Relaxed structures from a DFT study of the etch step *WCl4 + *Cl → WCl5(g) (the W is an adatom, and takes Cl from the terrace) on W(110) with 5.3 Cl per nm² on its terrace

They can include metastable forms and reference structures, such as a clean host or a free molecule. Learned potentials proposed many of the starting structures, and made any amorphous part.

A slab (Cl10W65), relaxed in r2SCAN+rVV10 with the first 32 atoms held:
75
Lattice="10.9511 0 0 -3.6504 10.3248 0 0 0 22.5" pbc="T T F"
W 0.913 1.291 6
W 3.65 1.291 6
W 6.388 1.291 6
W 9.126 1.291 6
W 0 3.872 6
W 2.738 3.872 6
W 5.475 3.872 6
W 8.213 3.872 6
W -0.913 6.453 6
W 1.825 6.453 6
W 4.563 6.453 6
W 7.301 6.453 6
W -1.825 9.034 6
W 0.913 9.034 6
W 3.65 9.034 6
W 6.388 9.034 6
W 0 0 8.235
W 2.738 0 8.235
W 5.476 0 8.235
W 8.213 0 8.235
W -0.913 2.581 8.235
W 1.825 2.581 8.235
W 4.563 2.581 8.235
W 7.301 2.581 8.235
W -1.825 5.162 8.235
W 0.913 5.162 8.235
W 3.65 5.162 8.235
W 6.388 5.162 8.235
W -2.738 7.744 8.235
W 0 7.744 8.235
W 2.738 7.744 8.235
W 5.475 7.744 8.235
W 3.654 1.292 10.449
W -0.908 6.438 10.448
W 7.316 6.478 10.425
W 0.899 1.284 10.497
W 6.382 1.311 10.485
W 9.112 1.294 10.516
W -0.004 3.874 10.46
W 2.751 3.868 10.482
W 5.472 3.875 10.471
W 8.21 3.856 10.477
W 1.829 6.465 10.48
W 4.556 6.465 10.48
W -1.816 9.034 10.473
W 0.916 9.033 10.473
W 3.633 9.038 10.496
W 6.375 9.05 10.482
W 2.703 0.013 12.623
W 5.433 0.011 12.626
W 1.84 2.586 12.604
W 0.92 5.126 12.607
W 6.375 5.19 12.621
W 9.115 5.172 12.604
W 5.535 7.716 12.611
W 8.145 7.754 12.597
W 8.138 0.046 12.697
W 4.523 2.533 12.722
W -0.942 2.672 12.709
W 3.656 5.162 12.728
W -0.001 7.666 12.684
W 2.728 7.748 12.71
W -3.59 10.285 12.705
W 7.232 2.643 12.769
Cl 9.66 0.906 14.529
Cl -1.595 6.809 14.544
Cl 0.672 3.541 14.606
Cl 4.39 8.47 14.596
Cl 1.288 8.77 14.577
W 5.563 4.247 14.849
Cl -1.945 10.269 14.842
Cl 4.253 2.254 15.148
Cl 3.456 5.361 15.21
Cl 7.368 2.754 15.299
Cl 6.542 5.805 16.206

A slab (Cl10W65), relaxed in r2SCAN+rVV10 with the first 32 atoms held:
75
Lattice="10.9511 0 0 -3.6504 10.3248 0 0 0 22.5" pbc="T T F"
W 0.913 1.291 6
W 3.65 1.291 6
W 6.388 1.291 6
W 9.126 1.291 6
W 0 3.872 6
W 2.738 3.872 6
W 5.475 3.872 6
W 8.213 3.872 6
W -0.913 6.453 6
W 1.825 6.453 6
W 4.563 6.453 6
W 7.301 6.453 6
W -1.825 9.034 6
W 0.913 9.034 6
W 3.65 9.034 6
W 6.388 9.034 6
W 0 0 8.235
W 2.738 0 8.235
W 5.476 0 8.235
W 8.213 0 8.235
W -0.913 2.581 8.235
W 1.825 2.581 8.235
W 4.563 2.581 8.235
W 7.301 2.581 8.235
W -1.825 5.162 8.235
W 0.913 5.162 8.235
W 3.65 5.162 8.235
W 6.388 5.162 8.235
W -2.738 7.744 8.235
W 0 7.744 8.235
W 2.738 7.744 8.235
W 5.475 7.744 8.235
W 3.637 1.269 10.449
W 7.317 6.473 10.448
W 0.903 1.285 10.494
W 6.385 1.31 10.477
W 9.101 1.309 10.499
W -0.005 3.876 10.456
W 2.748 3.855 10.484
W 5.474 3.873 10.486
W 8.194 3.868 10.477
W 1.831 6.449 10.459
W 4.582 6.449 10.484
W -0.905 6.452 10.462
W -1.814 9.026 10.521
W 0.916 9.027 10.462
W 3.645 9.038 10.456
W 6.391 9.045 10.494
W 10.944 0.005 12.632
W 1.836 2.539 12.618
W 0.949 5.125 12.607
W -1.812 5.174 12.582
W 2.784 7.721 12.607
W 5.519 7.747 12.619
W 1.819 10.307 12.583
W 2.705 0.003 12.691
W 8.102 0.021 12.685
W 4.503 2.522 12.716
W 9.982 2.68 12.686
W 3.677 5.143 12.715
W 6.424 5.238 12.714
W 0.117 7.661 12.71
W 8.199 7.773 12.692
W 7.208 2.647 12.758
Cl 9.603 0.953 14.49
Cl -1.337 6.612 14.539
Cl 0.617 9.381 14.539
Cl 0.677 3.515 14.598
Cl 4.21 8.514 14.598
Cl -2.501 9.51 14.659
W 5.328 3.984 14.77
Cl 3.405 5.332 15.23
Cl 3.976 2.117 15.321
Cl 7.215 2.649 15.334
Cl 6.629 5.88 15.332

A slab (Cl10W65), relaxed in r2SCAN+rVV10 with the first 32 atoms held:
75
Lattice="10.9511 0 0 -3.6504 10.3248 0 0 0 22.5" pbc="T T F"
W 0.913 1.291 6
W 3.65 1.291 6
W 6.388 1.291 6
W 9.126 1.291 6
W 0 3.872 6
W 2.738 3.872 6
W 5.475 3.872 6
W 8.213 3.872 6
W -0.913 6.453 6
W 1.825 6.453 6
W 4.563 6.453 6
W 7.301 6.453 6
W -1.825 9.034 6
W 0.913 9.034 6
W 3.65 9.034 6
W 6.388 9.034 6
W 0 0 8.235
W 2.738 0 8.235
W 5.476 0 8.235
W 8.213 0 8.235
W -0.913 2.581 8.235
W 1.825 2.581 8.235
W 4.563 2.581 8.235
W 7.301 2.581 8.235
W -1.825 5.162 8.235
W 0.913 5.162 8.235
W 3.65 5.162 8.235
W 6.388 5.162 8.235
W -2.738 7.744 8.235
W 0 7.744 8.235
W 2.738 7.744 8.235
W 5.475 7.744 8.235
W 3.644 1.281 10.421
W 7.308 6.463 10.421
W 0.89 1.295 10.476
W 6.379 1.31 10.488
W 9.106 1.305 10.51
W -0.007 3.883 10.488
W 2.742 3.873 10.496
W 5.472 3.874 10.485
W 8.192 3.874 10.488
W -0.906 6.441 10.454
W 4.563 6.448 10.495
W 1.823 6.454 10.503
W -1.821 9.031 10.459
W 0.926 9.032 10.454
W 3.637 9.037 10.488
W 6.377 9.054 10.476
W 2.681 0.009 12.57
W 1.835 2.537 12.586
W -1.836 5.212 12.604
W 5.52 7.749 12.586
W 8.186 7.794 12.571
W 1.775 10.319 12.605
W 8.137 0.034 12.702
W 4.505 2.506 12.717
W 9.982 2.642 12.702
W 0.915 5.13 12.705
W 3.647 5.165 12.736
W 6.44 5.242 12.716
W 0.041 7.715 12.672
W 2.769 7.752 12.705
W -3.632 10.312 12.657
W 7.23 2.631 12.76
Cl 9.691 0.891 14.555
Cl 0.772 3.336 14.62
Cl -0.556 6.142 14.583
Cl 4.413 8.485 14.619
Cl 1.325 8.802 14.583
Cl -2.269 9.348 14.616
W 5.384 3.939 14.765
Cl 4.073 2.005 15.26
Cl 7.27 2.605 15.315
Cl 3.48 5.287 15.275
Cl 6.769 5.819 15.264

A slab (Cl10W65, net moment 0.2 μB), relaxed in r2SCAN+rVV10 with the first 32 atoms held:
75
Lattice="10.9511 0 0 -3.6504 10.3248 0 0 0 25" pbc="T T F"
W 0.913 1.291 6
W 3.65 1.291 6
W 6.388 1.291 6
W 9.126 1.291 6
W 0 3.872 6
W 2.738 3.872 6
W 5.475 3.872 6
W 8.213 3.872 6
W -0.913 6.453 6
W 1.825 6.453 6
W 4.563 6.453 6
W 7.301 6.453 6
W -1.825 9.034 6
W 0.913 9.034 6
W 3.65 9.034 6
W 6.388 9.034 6
W 0 0 8.235
W 2.738 0 8.235
W 5.476 0 8.235
W 8.213 0 8.235
W -0.913 2.581 8.235
W 1.825 2.581 8.235
W 4.563 2.581 8.235
W 7.301 2.581 8.235
W -1.825 5.162 8.235
W 0.913 5.162 8.235
W 3.65 5.162 8.235
W 6.388 5.162 8.235
W -2.738 7.744 8.235
W 0 7.744 8.235
W 2.738 7.744 8.235
W 5.475 7.744 8.235
W 3.654 1.293 10.449
W -0.908 6.438 10.448
W 7.316 6.478 10.425
W 0.899 1.284 10.497
W 6.382 1.31 10.485
W 9.112 1.294 10.516
W -0.004 3.873 10.46
W 2.751 3.868 10.482
W 5.472 3.875 10.471
W 8.21 3.856 10.477
W 1.829 6.465 10.48
W 4.556 6.465 10.48
W -1.816 9.034 10.473
W 0.916 9.033 10.473
W 3.633 9.038 10.496
W 6.375 9.049 10.483
W 2.703 0.013 12.624
W 5.432 0.012 12.626
W 1.841 2.586 12.603
W 0.921 5.127 12.607
W 6.374 5.189 12.622
W 9.115 5.172 12.604
W 5.535 7.716 12.611
W 8.145 7.753 12.597
W 8.139 0.048 12.697
W 4.523 2.533 12.721
W -0.944 2.672 12.71
W 3.654 5.164 12.727
W -0.001 7.667 12.683
W 2.729 7.748 12.711
W -3.59 10.285 12.705
W 7.234 2.644 12.77
Cl 9.661 0.905 14.53
Cl -1.594 6.809 14.544
Cl 0.67 3.542 14.603
Cl 4.39 8.473 14.593
Cl 1.288 8.769 14.576
Cl -1.944 10.27 14.842
W 5.566 4.25 14.855
Cl 4.255 2.258 15.147
Cl 3.456 5.365 15.207
Cl 7.374 2.758 15.298
Cl 6.542 5.805 16.218

A slab (Cl5W64), relaxed in r2SCAN+rVV10 with the first 32 atoms held:
69
Lattice="10.9511 0 0 -3.6504 10.3248 0 0 0 25" pbc="T T F"
W 0.913 1.291 6
W 3.65 1.291 6
W 6.388 1.291 6
W 9.126 1.291 6
W 0 3.872 6
W 2.738 3.872 6
W 5.475 3.872 6
W 8.213 3.872 6
W -0.913 6.453 6
W 1.825 6.453 6
W 4.563 6.453 6
W 7.301 6.453 6
W -1.825 9.034 6
W 0.913 9.034 6
W 3.65 9.034 6
W 6.388 9.034 6
W 0 0 8.235
W 2.738 0 8.235
W 5.476 0 8.235
W 8.213 0 8.235
W -0.913 2.581 8.235
W 1.825 2.581 8.235
W 4.563 2.581 8.235
W 7.301 2.581 8.235
W -1.825 5.162 8.235
W 0.913 5.162 8.235
W 3.65 5.162 8.235
W 6.388 5.162 8.235
W -2.738 7.744 8.235
W 0 7.744 8.235
W 2.738 7.744 8.235
W 5.475 7.744 8.235
W 0.904 1.285 10.514
W 3.661 1.297 10.46
W 6.393 1.296 10.466
W 9.134 1.276 10.496
W -0.006 3.878 10.473
W 2.738 3.877 10.471
W 5.481 3.873 10.468
W 8.218 3.851 10.475
W -0.915 6.449 10.47
W 1.817 6.477 10.476
W 4.556 6.456 10.468
W 7.305 6.453 10.473
W -1.828 9.039 10.498
W 0.903 9.048 10.494
W 3.629 9.031 10.467
W 6.378 9.036 10.473
W 1.897 2.593 12.634
W 4.564 2.577 12.624
W 7.261 2.629 12.626
W 0.932 5.146 12.63
W 3.656 5.174 12.623
W 6.367 5.164 12.622
W 2.771 7.706 12.649
W 5.458 7.735 12.619
W 8.134 7.76 12.627
W 4.553 10.321 12.626
W 5.451 0.034 12.657
W 2.713 0.051 12.695
W -0.929 2.669 12.725
W 9.098 5.168 12.656
W -0.021 7.686 12.699
W -3.631 10.289 12.752
Cl 9.432 0.959 14.573
Cl 0.677 3.531 14.599
Cl -1.606 6.828 14.583
Cl 1.513 8.675 14.563
Cl -2.059 10.283 14.859

A slab (Cl10W65, net moment 0.6 μB), relaxed in r2SCAN+rVV10 with the first 32 atoms held:
75
Lattice="10.9511 0 0 -3.6504 10.3248 0 0 0 25" pbc="T T F"
W 0.913 1.291 6
W 3.65 1.291 6
W 6.388 1.291 6
W 9.126 1.291 6
W 0 3.872 6
W 2.738 3.872 6
W 5.475 3.872 6
W 8.213 3.872 6
W -0.913 6.453 6
W 1.825 6.453 6
W 4.563 6.453 6
W 7.301 6.453 6
W -1.825 9.034 6
W 0.913 9.034 6
W 3.65 9.034 6
W 6.388 9.034 6
W 0 0 8.235
W 2.738 0 8.235
W 5.476 0 8.235
W 8.213 0 8.235
W -0.913 2.581 8.235
W 1.825 2.581 8.235
W 4.563 2.581 8.235
W 7.301 2.581 8.235
W -1.825 5.162 8.235
W 0.913 5.162 8.235
W 3.65 5.162 8.235
W 6.388 5.162 8.235
W -2.738 7.744 8.235
W 0 7.744 8.235
W 2.738 7.744 8.235
W 5.475 7.744 8.235
W 0.912 1.292 10.471
W 3.666 1.287 10.463
W 6.401 1.286 10.492
W 9.112 1.295 10.48
W -0.011 3.875 10.494
W 2.726 3.866 10.468
W 5.45 3.891 10.471
W 8.198 3.875 10.483
W -0.911 6.445 10.476
W 1.836 6.433 10.493
W 4.559 6.45 10.472
W 7.284 6.457 10.46
W -1.814 9.033 10.451
W 0.928 9.039 10.473
W 3.667 9.027 10.48
W 6.391 9.063 10.452
W 0.018 0.04 12.571
W 1.824 2.537 12.565
W 4.543 2.54 12.647
W 7.242 2.639 12.598
W 9.08 5.246 12.636
W 0.021 7.704 12.601
W -2.723 7.791 12.598
W 5.504 7.79 12.649
W 1.878 10.264 12.62
W 10.024 2.565 12.727
W 0.892 5.12 12.708
W 3.627 5.105 12.74
W 6.382 5.214 12.745
W 2.741 7.695 12.734
W -0.899 10.297 12.714
W 4.554 10.324 12.755
Cl 4.353 0.848 14.604
Cl 8.353 1.885 14.624
Cl 0.67 3.165 14.633
Cl -0.453 6.177 14.58
Cl -2.428 9.436 14.578
W 4.626 6.616 14.862
Cl 5.366 9.016 14.871
Cl 3.531 4.523 15.161
Cl 6.659 5.274 15.173
Cl 2.506 7.762 15.177
Cl 4.824 6.845 17.231

A slab (Cl10W65, net moment 0.6 μB), relaxed in r2SCAN+rVV10 with the first 32 atoms held:
75
Lattice="10.9511 0 0 -3.6504 10.3248 0 0 0 25" pbc="T T F"
W 0.913 1.291 6
W 3.65 1.291 6
W 6.388 1.291 6
W 9.126 1.291 6
W 0 3.872 6
W 2.738 3.872 6
W 5.475 3.872 6
W 8.213 3.872 6
W -0.913 6.453 6
W 1.825 6.453 6
W 4.563 6.453 6
W 7.301 6.453 6
W -1.825 9.034 6
W 0.913 9.034 6
W 3.65 9.034 6
W 6.388 9.034 6
W 0 0 8.235
W 2.738 0 8.235
W 5.476 0 8.235
W 8.213 0 8.235
W -0.913 2.581 8.235
W 1.825 2.581 8.235
W 4.563 2.581 8.235
W 7.301 2.581 8.235
W -1.825 5.162 8.235
W 0.913 5.162 8.235
W 3.65 5.162 8.235
W 6.388 5.162 8.235
W -2.738 7.744 8.235
W 0 7.744 8.235
W 2.738 7.744 8.235
W 5.475 7.744 8.235
W 0.911 1.278 10.468
W 3.628 1.295 10.493
W 6.388 1.307 10.473
W 9.117 1.304 10.463
W 0.027 3.855 10.471
W 2.736 3.867 10.472
W 5.463 3.885 10.48
W 8.204 3.882 10.492
W -0.904 6.44 10.483
W 1.835 6.439 10.46
W 7.309 6.441 10.48
W 4.589 6.465 10.452
W -1.819 9.025 10.494
W 0.904 9.034 10.476
W 3.645 9.045 10.452
W 6.389 9.034 10.471
W 5.431 0.007 12.601
W 10.007 2.549 12.647
W 7.226 2.611 12.62
W -1.751 5.126 12.598
W 3.684 5.204 12.649
W 0.094 7.728 12.635
W 2.778 7.774 12.599
W 5.507 7.774 12.571
W 7.259 10.31 12.564
W 8.183 0.004 12.714
W 1.779 2.54 12.74
W 4.515 2.568 12.734
W 0.963 5.174 12.746
W 8.203 7.725 12.727
W -0.946 10.291 12.709
W 6.39 5.153 12.755
Cl 8.475 1.805 14.605
Cl 8.118 5.923 14.624
Cl 4.231 8.6 14.578
Cl -2.711 9.433 14.631
Cl 0.501 9.374 14.58
W 2.87 3.985 14.862
Cl 4.886 5.483 14.871
Cl 1.262 2.256 15.161
Cl 4.657 2.368 15.177
Cl 0.928 5.455 15.173
Cl 3.026 4.247 17.231

A slab (Cl10W65, net moment 0.6 μB), relaxed in r2SCAN+rVV10 with the first 32 atoms held:
75
Lattice="10.9511 0 0 -3.6504 10.3248 0 0 0 25" pbc="T T F"
W 0.913 1.291 6
W 3.65 1.291 6
W 6.388 1.291 6
W 9.126 1.291 6
W 0 3.872 6
W 2.738 3.872 6
W 5.475 3.872 6
W 8.213 3.872 6
W -0.913 6.453 6
W 1.825 6.453 6
W 4.563 6.453 6
W 7.301 6.453 6
W -1.825 9.034 6
W 0.913 9.034 6
W 3.65 9.034 6
W 6.388 9.034 6
W 0 0 8.235
W 2.738 0 8.235
W 5.476 0 8.235
W 8.213 0 8.235
W -0.913 2.581 8.235
W 1.825 2.581 8.235
W 4.563 2.581 8.235
W 7.301 2.581 8.235
W -1.825 5.162 8.235
W 0.913 5.162 8.235
W 3.65 5.162 8.235
W 6.388 5.162 8.235
W -2.738 7.744 8.235
W 0 7.744 8.235
W 2.738 7.744 8.235
W 5.475 7.744 8.235
W 0.917 1.294 10.48
W 3.648 1.282 10.481
W 6.383 1.284 10.474
W 9.117 1.301 10.45
W 0 3.88 10.47
W 2.729 3.869 10.45
W 5.453 3.88 10.488
W 8.214 3.883 10.478
W 1.854 6.438 10.468
W -0.923 6.461 10.492
W 4.563 6.453 10.468
W 7.289 6.466 10.478
W -1.814 9.025 10.489
W 0.916 9.024 10.489
W 3.654 9.021 10.462
W 6.415 9.047 10.451
W 0.018 0.02 12.56
W 8.241 0.033 12.595
W 1.829 2.541 12.609
W 4.539 2.584 12.619
W 7.26 2.584 12.619
W 0.883 5.124 12.634
W 9.055 5.189 12.624
W 0.071 7.699 12.597
W 5.504 7.784 12.648
W 5.546 0.01 12.652
W 9.985 2.58 12.713
W 3.597 5.118 12.734
W 6.348 5.159 12.727
W 2.728 0.005 12.764
W 8.211 7.732 12.756
W 2.784 7.75 12.753
Cl 9.688 0.858 14.568
Cl 5.809 1.681 14.581
Cl -0.614 4.368 14.593
Cl -1.021 8.467 14.614
Cl 2.281 1.475 14.801
W 4.709 6.544 14.861
Cl 6.697 8.07 14.872
Cl 3.191 4.734 15.153
Cl 6.518 4.952 15.163
Cl 2.738 7.975 15.182
Cl 4.861 6.805 17.228
